Relaxed surfaces of SrAl2O4 (C2)

Miller indices refer to the conventional cell with roughly a = 9.0 Å, b = 5.1 Å, c = 8.5 Å, beta = 93.6°. A slab's termination, or an adsorbate's site, needn't be the most stable one. Unless it was free, the lattice is the bulk crystal's, which may come from another functional.

A (10-1) slab (32 Al, 64 O and 16 Sr atoms), relaxed in r2SCAN+rVV10 with the first 44 atoms held:
112
Lattice="10.0978 0 0 0 11.9323 0 0 0 28.0614" pbc="T T F"
O 4.089 4.691 12.145
O 9.138 4.691 12.145
Al 2.352 4.876 12.281
Al 7.401 4.876 12.281
Sr 5.044 7.051 12.307
Sr 10.093 7.051 12.307
O 1.289 9.192 12.38
O 6.338 9.192 12.38
O 3.814 10.812 12.516
O 8.863 10.812 12.516
Sr 2.52 1.02 12.589
Sr 7.569 1.02 12.589
Al 4.877 3.196 12.615
Al 9.925 3.196 12.615
O 1.564 3.38 12.751
O 6.613 3.38 12.751
Al 2.645 9.767 13.312
Al 7.694 9.767 13.312
O 1.949 6.004 13.553
O 6.998 6.004 13.553
O 4.17 2.456 14.031
O 9.219 2.456 14.031
O 3.539 8.423 14.031
O 8.588 8.423 14.031
O 1.949 10.841 14.508
O 6.998 10.841 14.508
Al 2.645 7.078 14.749
Al 7.694 7.078 14.749
O 1.564 1.533 15.311
O 6.613 1.533 15.311
Al 4.877 1.717 15.446
Al 9.925 1.717 15.446
Sr 2.52 3.893 15.472
Sr 7.569 3.893 15.472
O 3.814 6.033 15.546
O 8.863 6.033 15.546
O 1.289 7.654 15.681
O 6.338 7.654 15.681
Al 2.352 0.037 15.78
Al 7.401 0.037 15.78
Sr 5.044 9.794 15.755
Sr 10.093 9.794 15.755
O 4.089 0.222 15.916
O 9.138 0.222 15.916
O 0.48 9.545 8.073
O 6.139 6.844 8.273
O 8.221 3.729 8.411
O 1.718 6.93 8.64
Al 7.93 2.16 8.888
Sr 5.786 4.577 8.92
O 9.129 6.838 8.904
Al 0.36 8.022 8.914
Sr 8.43 10.271 8.949
O 8.983 0.803 8.991
Sr 2.432 10.625 9.026
O 3.678 0.986 9.066
O 3.294 4.254 9.076
Sr 0.122 4.685 9.132
O 6.29 2.025 9.268
Al 5.281 8.066 9.327
Al 7.506 6.971 9.454
Al 3.041 2.587 9.61
Al 2.808 5.971 9.597
O 1.346 2.331 9.722
O 6.923 8.595 9.814
O 4.463 9.548 9.951
Al 5.119 1.059 10.074
O 4.229 6.842 10.053
Al 0.154 1.158 10.18
O 9.802 8.873 10.45
O 7.022 5.77 10.756
O 0.886 11.592 10.77
O 1.654 5.594 10.884
O 5.959 11.781 10.98
O 4.232 2.231 11.173
O 9.384 2.018 11.411
Al 5.198 10.261 11.476
Al 0.124 10.169 11.58
Al 5.173 6.676 16.481
Al 0.149 6.584 16.586
O 4.335 2.895 16.651
O 9.281 2.681 16.888
O 0.91 5.064 17.082
O 6.702 11.252 17.178
O 5.935 5.253 17.292
O 1.973 11.075 17.306
O 4.753 7.973 17.611
Al 5.203 3.755 17.881
Al 0.071 3.854 17.987
O 9.278 10.003 18.008
O 9.512 7.298 18.111
O 1.874 8.251 18.248
O 6.395 2.582 18.339
Al 8.09 2.326 18.452
Al 7.857 10.875 18.464
Al 2.457 9.874 18.607
Al 0.232 8.78 18.734
O 1.241 2.888 18.793
Sr 5.171 0.228 18.93
O 8.343 0.659 18.985
O 8.727 3.927 18.995
Sr 7.481 6.22 19.036
Sr 0.737 0.336 19.142
O 3.934 4.11 19.07
Sr 3.381 6.575 19.112
Al 5.409 8.824 19.147
Al 2.882 2.753 19.173
O 4.08 10.007 19.157
O 6.767 9.915 19.421
O 3.172 1.184 19.651
O 1.09 10.002 19.789
O 5.529 7.301 19.988
